Relaxed point defects in SnS2 (P-3m1)

Each is one defect in a periodic cell, named by the atoms that it adds and removes. Nearby atoms may have rearranged, and its site needn't be the most stable one. Unless it was free, the lattice is the bulk crystal's, which may come from another functional.

One S vacancy (S35Sn18, charge +2), relaxed in r2SCAN+rVV10:
53
Lattice="10.9821 0 0 5.491 9.5107 0 0 0 11.9315" pbc="T T T"
Sn 5.498 3.172 0.002
Sn 7.332 6.348 0.013
Sn 14.646 6.348 0.006
Sn 12.801 9.501 0.045
Sn 10.985 6.359 0.057
Sn 9.173 9.5 0.051
S 3.61 2.141 1.471
S 7.38 2.139 1.463
S 9.146 5.222 1.469
S 12.815 5.231 1.475
S 5.488 5.282 1.451
S 7.261 8.488 1.461
S 10.982 8.451 1.534
S 14.696 8.491 1.463
S 1.83 1.067 4.488
S 5.502 1.071 4.492
S 9.17 1.063 4.491
S 3.676 4.232 4.506
S 7.327 4.234 4.511
S 10.99 4.218 4.486
S 5.498 7.393 4.511
S 9.154 7.394 4.488
S 12.837 7.398 4.485
Sn 10.987 6.337 5.942
Sn 9.15 9.507 5.946
Sn 12.814 9.507 5.95
Sn 1.832 3.169 5.959
Sn 5.492 3.166 5.973
Sn 9.154 3.165 5.962
Sn 3.658 6.335 5.972
Sn 7.324 6.34 5.973
Sn 5.493 9.507 5.962
S 3.647 2.092 7.426
S 7.319 2.092 7.429
S 10.978 2.105 7.422
S 5.482 5.274 7.435
S 9.158 5.276 7.423
S 12.791 5.275 7.429
S 10.973 8.443 7.409
S 7.32 8.455 7.432
S 14.63 8.453 7.428
S 3.727 4.27 10.378
S 7.266 4.283 10.367
S 5.509 7.313 10.36
S 1.788 1.097 10.539
S 5.503 1.064 10.496
S 9.211 1.096 10.519
S 10.993 4.167 10.546
S 9.166 7.401 10.5
S 12.821 7.402 10.498
Sn 2.014 3.278 11.793
Sn 8.974 3.276 11.77
Sn 5.49 9.302 11.756

One S vacancy (S35Sn18, charge -2), relaxed in r2SCAN+rVV10:
53
Lattice="10.9821 0 0 5.491 9.5107 0 0 0 11.9315" pbc="T T T"
Sn 5.557 3.168 0.044
Sn 14.658 6.414 0.043
Sn 7.341 6.372 0.07
Sn 9.307 3.024 0.2
Sn 10.919 0.235 0.258
S 3.499 2.172 1.346
S 12.765 5.122 1.341
S 10.966 8.454 1.378
S 5.449 5.269 1.512
S 9.183 5.438 1.518
S 7.471 8.414 1.541
S 7.158 2.018 1.571
S 14.454 8.36 1.582
S 5.478 1.031 4.486
S 9.167 1.049 4.486
S 1.834 1.055 4.503
S 3.66 4.215 4.47
S 7.346 4.219 4.481
S 10.989 4.21 4.504
S 5.511 7.396 4.467
S 9.182 7.397 4.511
S 12.786 7.382 4.484
Sn 5.494 3.155 5.931
Sn 3.664 6.327 5.926
Sn 7.332 6.331 5.939
Sn 1.835 3.157 5.967
Sn 9.155 3.151 5.968
Sn 10.989 6.328 5.993
Sn 5.493 9.488 5.956
Sn 9.161 9.491 5.983
Sn 12.808 9.488 5.953
S 3.666 2.105 7.426
S 7.31 2.091 7.411
S 10.975 2.081 7.428
S 5.508 5.269 7.396
S 9.142 5.258 7.432
S 12.834 5.256 7.431
S 7.31 8.432 7.428
S 14.642 8.419 7.409
S 10.993 8.444 7.457
S 1.88 1.099 10.327
S 11.042 4.293 10.299
S 8.995 0.973 10.37
S 3.865 4.36 10.371
S 9.135 7.408 10.413
S 5.455 1.099 10.46
S 12.819 7.376 10.456
S 7.428 4.218 10.618
S 5.515 7.544 10.639
Sn 1.975 3.271 11.51
Sn 3.611 0.006 11.883
Sn 7.311 0.007 11.896
Sn 10.95 6.321 11.872

One S vacancy (S35Sn18, charge +1, atomic moments summing to 0.6 μB), relaxed in r2SCAN+rVV10:
53
Lattice="10.9821 0 0 5.491 9.5107 0 0 0 11.9315" pbc="T T T"
Sn 3.681 0.008 0.038
Sn 5.463 3.167 0.036
Sn 14.622 6.32 0.035
Sn 7.34 6.351 0.014
Sn 10.999 6.363 0.036
Sn 12.802 3.161 0.162
S 7.444 2.15 1.406
S 9.151 5.218 1.444
S 7.261 8.484 1.444
S 14.736 8.542 1.4
S 5.507 5.294 1.469
S 11.004 8.47 1.492
S 3.745 2.067 1.561
S 12.811 5.378 1.555
S 1.832 1.066 4.482
S 5.516 1.061 4.507
S 9.167 1.059 4.5
S 3.671 4.232 4.506
S 7.327 4.228 4.505
S 10.991 4.222 4.482
S 5.491 7.394 4.495
S 9.16 7.394 4.48
S 12.833 7.413 4.499
Sn 10.987 6.338 5.944
Sn 9.151 9.503 5.943
Sn 1.829 3.167 5.957
Sn 5.492 3.163 5.972
Sn 9.157 3.165 5.959
Sn 7.318 6.34 5.954
Sn 14.64 6.34 5.97
Sn 5.496 9.503 5.955
Sn 12.817 9.504 5.978
S 3.646 2.091 7.419
S 7.323 2.1 7.433
S 10.981 2.1 7.42
S 5.476 5.27 7.426
S 9.148 5.28 7.412
S 12.795 5.274 7.424
S 7.319 8.446 7.421
S 10.964 8.44 7.42
S 14.643 8.451 7.437
S 9.229 1.103 10.441
S 7.213 4.291 10.369
S 5.489 7.268 10.368
S 1.84 1.046 10.473
S 5.51 1.083 10.48
S 10.976 4.244 10.482
S 9.168 7.412 10.496
S 12.845 7.407 10.476
S 3.566 4.175 10.554
Sn 9.009 3.296 11.685
Sn 5.531 9.324 11.678
Sn 7.33 0.006 11.92

One S vacancy (S35Sn18, charge -1, atomic moments summing to 0.7 μB), loosely relaxed in r2SCAN+rVV10:
53
Lattice="10.9821 0 0 5.491 9.5107 0 0 0 11.9315" pbc="T T T"
Sn 5.547 3.171 0.03
Sn 14.668 6.414 0.038
Sn 9.222 3.045 0.073
Sn 7.333 6.378 0.057
Sn 10.928 0.263 0.265
S 3.543 2.155 1.381
S 12.778 5.138 1.365
S 10.967 8.445 1.411
S 7.227 2.041 1.53
S 5.464 5.271 1.497
S 9.184 5.331 1.476
S 7.444 8.421 1.537
S 14.481 8.387 1.558
S 5.484 1.036 4.485
S 1.831 1.056 4.499
S 9.166 1.052 4.489
S 3.665 4.223 4.485
S 7.342 4.224 4.486
S 10.989 4.211 4.497
S 5.503 7.396 4.477
S 9.179 7.392 4.509
S 12.797 7.38 4.494
Sn 5.494 3.156 5.937
Sn 3.662 6.33 5.941
Sn 7.326 6.334 5.944
Sn 1.827 3.158 5.964
Sn 9.153 3.153 5.965
Sn 10.985 6.324 5.981
Sn 5.489 9.491 5.959
Sn 9.154 9.495 5.971
Sn 12.807 9.493 5.955
S 3.657 2.106 7.417
S 7.304 2.096 7.412
S 10.97 2.083 7.428
S 5.497 5.273 7.402
S 9.14 5.262 7.427
S 12.818 5.26 7.429
S 7.311 8.436 7.425
S 10.981 8.441 7.441
S 14.631 8.425 7.415
S 9.015 0.997 10.367
S 1.885 1.094 10.368
S 11.028 4.234 10.372
S 3.845 4.352 10.371
S 9.145 7.391 10.432
S 5.464 1.089 10.466
S 12.825 7.367 10.451
S 7.395 4.237 10.558
S 5.515 7.585 10.641
Sn 2.003 3.256 11.579
Sn 10.967 6.325 11.893
Sn 9.118 9.503 11.901
Sn 12.799 9.501 11.893

One Sn vacancy (S36Sn17, charge -4), relaxed in r2SCAN+rVV10:
53
Lattice="10.9821 0 0 5.491 9.5107 0 0 0 11.9315" pbc="T T T"
Sn 5.501 3.174 0.034
S 9.134 5.273 1.373
S 12.816 5.259 1.373
S 10.963 8.46 1.371
S 3.665 2.113 1.494
S 7.308 2.105 1.51
S 10.971 2.206 1.489
S 5.483 5.267 1.517
S 7.383 8.411 1.487
S 14.519 8.377 1.53
S 5.504 1.042 4.463
S 1.843 1.058 4.494
S 9.158 1.064 4.501
S 3.645 4.235 4.477
S 7.349 4.232 4.473
S 10.991 4.245 4.506
S 5.507 7.409 4.483
S 9.164 7.396 4.499
S 12.805 7.391 4.512
Sn 5.491 3.167 5.928
Sn 0 0.001 5.962
Sn 3.673 0.002 5.956
Sn 7.31 0.004 5.967
Sn 9.154 3.177 5.97
Sn 12.81 3.167 5.969
Sn 3.671 6.336 5.954
Sn 7.323 6.332 5.953
Sn 10.973 6.339 5.995
S 3.668 2.117 7.422
S 7.308 2.123 7.423
S 10.97 2.104 7.442
S 5.491 5.26 7.418
S 12.826 5.274 7.439
S 7.318 8.447 7.419
S 14.629 8.448 7.425
S 9.12 5.272 7.456
S 10.971 8.467 7.453
S 1.956 1.13 10.385
S 9.097 1.093 10.419
S 10.99 4.238 10.399
S 5.505 7.302 10.413
S 9.168 7.397 10.408
S 12.813 7.396 10.417
S 5.517 1.049 10.541
S 3.669 4.248 10.541
S 7.342 4.234 10.532
Sn 7.453 0.001 11.924
Sn 9.21 3.061 11.914
Sn 12.745 3.063 11.917
Sn 10.982 6.333 11.882
Sn 3.735 6.447 11.924
Sn 7.26 6.442 11.925
Sn 9.026 9.507 11.918

One Sn vacancy (S36Sn17, charge -3, atomic moments summing to 0.7 μB), relaxed in r2SCAN+rVV10:
53
Lattice="10.9821 0 0 5.491 9.5107 0 0 0 11.9315" pbc="T T T"
Sn 12.749 3.09 0.044
Sn 5.498 3.174 0.032
Sn 9.052 9.495 0.041
S 9.139 5.279 1.388
S 12.83 5.304 1.399
S 14.58 8.416 1.448
S 11.008 8.455 1.402
S 3.669 2.112 1.513
S 7.307 2.095 1.487
S 10.966 2.22 1.513
S 5.475 5.274 1.492
S 7.401 8.389 1.515
S 5.504 1.043 4.477
S 1.835 1.062 4.484
S 9.162 1.06 4.494
S 3.657 4.243 4.478
S 7.346 4.24 4.477
S 10.987 4.25 4.501
S 5.498 7.401 4.485
S 9.177 7.388 4.501
S 12.815 7.398 4.506
Sn 5.492 3.167 5.927
Sn 9.151 9.509 5.95
Sn 7.322 -0.001 5.967
Sn 9.152 3.171 5.961
Sn 12.811 3.171 5.952
Sn 3.663 6.34 5.964
Sn 7.32 6.34 5.956
Sn 10.986 6.338 5.992
Sn 5.493 9.506 5.958
S 3.657 2.11 7.41
S 7.301 2.117 7.419
S 10.975 2.103 7.426
S 5.485 5.258 7.415
S 9.126 5.272 7.44
S 12.822 5.266 7.442
S 7.315 8.449 7.428
S 14.638 8.449 7.434
S 10.969 8.465 7.44
S 9.074 1.115 10.401
S 11.005 4.236 10.427
S 5.507 7.287 10.399
S 9.173 7.414 10.43
S 12.811 7.396 10.405
S 1.898 1.093 10.468
S 5.466 1.055 10.517
S 3.647 4.202 10.519
S 7.337 4.229 10.524
Sn 7.424 0.012 11.878
Sn 9.208 3.078 11.923
Sn 10.982 6.336 11.887
Sn 3.729 6.418 11.876
Sn 7.267 6.43 11.918

One interstitial Sn atom (S36Sn19, charge +4), relaxed in r2SCAN+rVV10:
55
Lattice="10.9821 0 0 5.491 9.5107 0 0 0 11.9315" pbc="T T T"
Sn 10.992 6.347 0.081
S 10.986 1.997 1.37
S 3.654 2.112 1.429
S 7.325 2.11 1.445
S 5.489 5.287 1.437
S 7.224 8.513 1.363
S 14.727 8.504 1.377
S 9.119 5.261 1.472
S 12.845 5.26 1.466
S 10.979 8.496 1.466
Sn 0.002 0.002 2.979
S 5.5 1.014 4.496
S 10.989 4.229 4.519
S 3.628 4.256 4.496
S 7.36 4.251 4.485
S 9.155 7.406 4.514
S 12.82 7.402 4.522
S 1.75 1.011 4.579
S 9.254 1.001 4.596
S 5.492 7.517 4.589
Sn 5.486 3.168 5.877
Sn 9.163 3.249 6.012
Sn 12.79 3.245 6.016
Sn 7.395 6.314 6.009
Sn 10.977 6.338 5.995
Sn 14.554 6.314 6.027
Sn 12.745 9.449 6.029
Sn 9.204 9.453 6.013
Sn 10.978 0.003 6.378
S 3.618 2.085 7.363
S 7.333 2.096 7.364
S 5.482 5.306 7.364
S 10.961 2.205 7.541
S 9.163 5.293 7.501
S 12.774 5.289 7.506
S 7.383 8.391 7.537
S 10.966 8.414 7.504
S 14.564 8.406 7.545
S 1.917 1.109 10.348
S 5.509 1.1 10.386
S 9.092 1.121 10.354
S 3.703 4.225 10.385
S 7.317 4.223 10.392
S 5.514 7.311 10.355
S 10.992 4.212 10.523
S 9.147 7.416 10.524
S 12.859 7.431 10.527
Sn 0.008 0.004 11.514
Sn 3.734 0.06 11.862
Sn 7.27 0.061 11.878
Sn 1.919 3.205 11.86
Sn 5.502 3.177 11.895
Sn 9.084 3.2 11.881
Sn 3.683 6.268 11.876
Sn 7.317 6.267 11.88

One interstitial Sn atom (S36Sn19, charge +2), loosely relaxed in r2SCAN+rVV10:
55
Lattice="10.9821 0 0 5.491 9.5107 0 0 0 11.9315" pbc="T T T"
S 10.972 2.11 1.274
S 7.313 8.452 1.276
S 14.631 8.457 1.283
S 3.642 2.102 1.366
S 7.323 2.105 1.363
S 5.481 5.293 1.364
S 9.124 5.273 1.398
S 12.83 5.271 1.398
S 10.972 8.479 1.396
Sn 0.001 0.001 2.978
S 5.505 1.034 4.565
S 3.649 4.246 4.564
S 7.353 4.245 4.565
S 10.996 4.225 4.602
S 9.156 7.408 4.596
S 12.837 7.416 4.583
S 1.845 1.058 4.673
S 9.165 1.059 4.683
S 5.5 7.403 4.683
Sn 5.491 3.166 5.981
Sn 10.99 6.348 6.042
Sn 9.147 3.214 6.088
Sn 12.819 3.214 6.087
Sn 7.362 6.313 6.09
Sn 14.596 6.312 6.089
Sn 9.196 9.489 6.09
Sn 12.766 9.486 6.09
Sn 5.491 9.507 6.352
S 3.669 2.117 7.488
S 7.296 2.111 7.487
S 5.479 5.256 7.486
S 9.166 5.288 7.545
S 12.783 5.286 7.548
S 10.974 2.17 7.582
S 7.366 8.415 7.587
S 10.972 8.428 7.553
S 14.581 8.419 7.583
S 1.897 1.098 10.308
S 5.506 1.091 10.34
S 9.111 1.102 10.307
S 3.692 4.227 10.345
S 7.315 4.228 10.337
S 5.504 7.342 10.307
S 10.994 4.26 10.402
S 9.181 7.398 10.404
S 12.809 7.396 10.405
Sn 0.007 0.005 11.536
Sn 3.712 0.025 11.799
Sn 7.279 0.025 11.801
Sn 1.875 3.206 11.801
Sn 5.494 3.173 11.848
Sn 9.113 3.205 11.801
Sn 3.659 6.3 11.806
Sn 7.33 6.297 11.803
Sn 10.986 6.347 11.911

One interstitial Sn atom (S36Sn19, charge +3, atomic moments summing to 0.7 μB), relaxed in r2SCAN+rVV10:
55
Lattice="10.9821 0 0 5.491 9.5107 0 0 0 11.9315" pbc="T T T"
Sn 10.989 6.345 0.031
S 10.981 2.061 1.325
S 7.273 8.481 1.321
S 14.677 8.476 1.331
S 3.648 2.107 1.392
S 7.328 2.106 1.403
S 5.487 5.292 1.397
S 9.122 5.266 1.437
S 12.838 5.265 1.43
S 10.977 8.487 1.426
Sn 0.002 0.001 2.978
S 5.502 1.024 4.533
S 7.357 4.247 4.525
S 3.636 4.252 4.53
S 1.799 1.037 4.626
S 9.204 1.032 4.637
S 10.993 4.224 4.556
S 9.152 7.41 4.554
S 12.827 7.408 4.566
S 5.495 7.456 4.635
Sn 5.486 3.168 5.926
Sn 10.976 6.338 6.018
Sn 9.156 3.232 6.051
Sn 12.803 3.23 6.055
Sn 7.378 6.313 6.053
Sn 14.577 6.31 6.068
Sn 9.2 9.471 6.058
Sn 12.754 9.47 6.069
Sn 16.468 9.509 6.362
S 3.645 2.104 7.43
S 7.311 2.11 7.429
S 5.483 5.275 7.433
S 9.161 5.288 7.529
S 12.773 5.29 7.531
S 10.968 8.415 7.533
S 10.967 2.182 7.564
S 7.369 8.405 7.565
S 14.574 8.413 7.571
S 1.904 1.102 10.324
S 9.108 1.111 10.327
S 5.511 7.332 10.331
S 5.509 1.099 10.356
S 3.704 4.223 10.359
S 7.314 4.225 10.361
S 10.995 4.239 10.458
S 9.169 7.407 10.46
S 12.83 7.411 10.462
Sn 0.009 0.007 11.53
Sn 3.725 0.044 11.823
Sn 7.277 0.044 11.832
Sn 1.898 3.207 11.824
Sn 9.1 3.204 11.836
Sn 3.671 6.282 11.834
Sn 7.327 6.281 11.837
Sn 5.501 3.175 11.871

Sn in place of one S atom (S35Sn19, charge -2), loosely relaxed in r2SCAN+rVV10:
54
Lattice="10.9821 0 0 5.491 9.5107 0 0 0 11.9315" pbc="T T T"
Sn 11.01 0.056 0.025
Sn 7.346 6.35 0.049
Sn 5.492 3.128 0.069
Sn 14.62 6.359 0.069
S 10.976 8.441 1.387
S 3.737 2.029 1.508
S 7.271 2.055 1.483
S 5.482 5.267 1.501
S 9.15 5.359 1.473
S 12.79 5.388 1.495
S 7.394 8.394 1.491
S 14.567 8.424 1.5
Sn 10.978 2.151 2.011
S 3.677 4.245 4.448
S 5.515 1.05 4.494
S 1.858 1.053 4.455
S 9.155 1.062 4.461
S 7.328 4.233 4.458
S 10.986 4.281 4.469
S 5.495 7.411 4.454
S 9.166 7.409 4.477
S 12.809 7.42 4.503
Sn 1.843 3.188 5.919
Sn 5.485 3.172 5.929
Sn 9.146 3.187 5.933
Sn 14.643 6.349 5.934
Sn 7.327 6.354 5.919
Sn 5.493 9.507 5.931
Sn 3.673 0.004 5.963
Sn 7.326 0.005 5.975
Sn 10.983 6.358 5.992
S 3.647 2.147 7.413
S 7.32 2.147 7.415
S 10.98 2.117 7.378
S 5.493 5.282 7.386
S 9.103 5.271 7.418
S 12.838 5.263 7.425
S 7.283 8.443 7.409
S 14.667 8.447 7.422
S 10.98 8.465 7.456
S 10.998 4.328 10.332
S 1.923 0.999 10.352
S 9.106 1.013 10.375
S 5.51 1.083 10.44
S 9.15 7.394 10.436
S 12.853 7.4 10.436
S 3.666 4.222 10.548
S 7.329 4.22 10.533
S 5.493 7.428 10.549
Sn 3.655 0.003 11.892
Sn 7.342 0.005 11.894
Sn 12.777 3.143 11.918
Sn 9.201 3.158 11.902
Sn 10.988 6.324 11.881

Sn in place of one S atom (S35Sn19, charge -1, atomic moments summing to 0.6 μB), loosely relaxed in r2SCAN+rVV10:
54
Lattice="10.9821 0 0 5.491 9.5107 0 0 0 11.9315" pbc="T T T"
Sn 5.502 3.135 0.046
Sn 9.202 3.159 0.012
Sn 7.335 6.339 0.029
Sn 14.631 6.345 0.043
Sn 10.997 0.035 0.081
S 3.609 2.081 1.444
S 12.77 5.245 1.435
S 10.975 8.437 1.403
S 7.242 2.047 1.516
S 5.472 5.252 1.49
S 9.141 5.373 1.476
S 7.406 8.372 1.495
S 14.539 8.375 1.527
Sn 10.967 2.133 2.118
S 9.182 1.079 4.446
S 1.876 1.061 4.474
S 5.503 1.057 4.487
S 3.682 4.254 4.463
S 7.332 4.253 4.462
S 10.996 4.297 4.487
S 5.507 7.416 4.455
S 9.182 7.42 4.495
S 12.804 7.418 4.494
Sn 7.321 0.009 5.948
Sn 1.85 3.197 5.937
Sn 5.497 3.177 5.929
Sn 9.151 3.203 5.935
Sn 7.335 6.367 5.931
Sn 14.647 6.365 5.932
Sn 5.51 9.508 5.936
Sn 3.679 0.011 5.983
Sn 10.991 6.365 6.009
S 7.334 2.138 7.399
S 10.978 2.119 7.378
S 3.659 2.154 7.423
S 5.494 5.289 7.382
S 9.116 5.279 7.432
S 12.849 5.277 7.435
S 7.294 8.454 7.429
S 14.661 8.472 7.407
S 10.995 8.476 7.459
S 10.992 4.302 10.32
S 1.889 1.009 10.354
S 9.114 1.017 10.428
S 9.142 7.388 10.415
S 5.498 1.073 10.458
S 3.724 4.249 10.466
S 7.354 4.201 10.527
S 5.491 7.448 10.545
S 12.844 7.39 10.453
Sn 1.829 3.165 11.74
Sn 10.97 6.326 11.879
Sn 9.137 9.492 11.891
Sn 12.827 9.508 11.919
